Relaxed surfaces of CoNiSi4 (P4/mmm)

Miller indices refer to the conventional cell with roughly a = 3.8 Å, c = 5.3 Å. A slab's termination, or an adsorbate's site, needn't be the most stable one. Unless it was free, the lattice is the bulk crystal's, which may come from another functional.

A (001) slab (4 Co, 4 Ni and 16 Si atoms), relaxed in RPBE:
24
Lattice="5.4062 0 0 0 5.4062 0 0 0 24.8732" pbc="T T F"
Ni 2.703 0 7.271
Si 1.296 1.407 8.372
Si 4.11 1.407 8.372
Si 1.296 3.999 8.372
Si 4.11 3.999 8.372
Co 0 0 9.777
Co 2.703 2.703 9.777
Si 1.364 1.339 11.055
Si 4.042 1.339 11.055
Si 1.364 4.067 11.055
Si 4.042 4.067 11.055
Ni 0 2.703 12.406
Ni 2.703 0 12.467
Si 1.339 1.364 13.818
Si 4.067 1.364 13.818
Si 1.339 4.042 13.818
Si 4.067 4.042 13.818
Co 0 0 15.096
Co 2.703 2.703 15.096
Si 1.407 1.296 16.501
Si 3.999 1.296 16.501
Si 1.407 4.11 16.501
Si 3.999 4.11 16.501
Ni 0 2.703 17.602

A (001) slab with N added as an adsorbate (8 Co, 1 N, 8 Ni and 32 Si atoms), relaxed in RPBE with the first 26 atoms held:
49
Lattice="5.4062 5.4062 0 -5.4062 5.4062 0 0 0 24.8732" pbc="T T F"
Ni -2.703 5.406 6.021
Ni 2.703 5.406 6.021
Si -1.296 1.407 7.122
Si 1.296 1.407 7.122
Si -1.296 3.999 7.122
Si 1.296 3.999 7.122
Si -1.296 6.813 7.122
Si 1.296 6.813 7.122
Si -1.296 9.405 7.122
Si 1.296 9.405 7.122
Co 0 0 8.527
Co -2.703 2.703 8.527
Co 2.703 2.703 8.527
Co 0 5.406 8.527
Si -4.042 4.067 9.805
Si -1.364 4.067 9.805
Si 1.364 4.067 9.805
Si 4.042 4.067 9.805
Si -4.042 6.746 9.805
Si -1.364 6.746 9.805
Si 1.364 6.746 9.805
Si 4.042 6.746 9.805
Ni 0 2.703 11.156
Ni -2.703 5.406 11.217
Ni 2.703 5.406 11.217
Ni 0 8.109 11.156
Si -1.336 1.367 12.57
Si 1.343 1.36 12.56
Si -1.343 4.046 12.56
Si 1.336 4.039 12.57
Si -1.343 6.766 12.56
Si 1.336 6.773 12.57
Si -1.336 9.445 12.57
Si 1.343 9.453 12.56
Co 2.703 2.705 13.872
Co 0.002 5.406 13.872
Co 5.404 5.406 13.872
Co 2.703 8.107 13.872
Si -4.004 4.105 15.172
Si -1.402 4.105 15.172
Si -4.004 6.708 15.172
Si -1.402 6.708 15.172
Si 1.42 4.123 15.292
Si 3.986 4.123 15.292
Si 1.42 6.689 15.292
Si 3.986 6.689 15.292
N -2.703 5.406 15.827
Ni 0 2.703 16.34
Ni 0 8.109 16.34
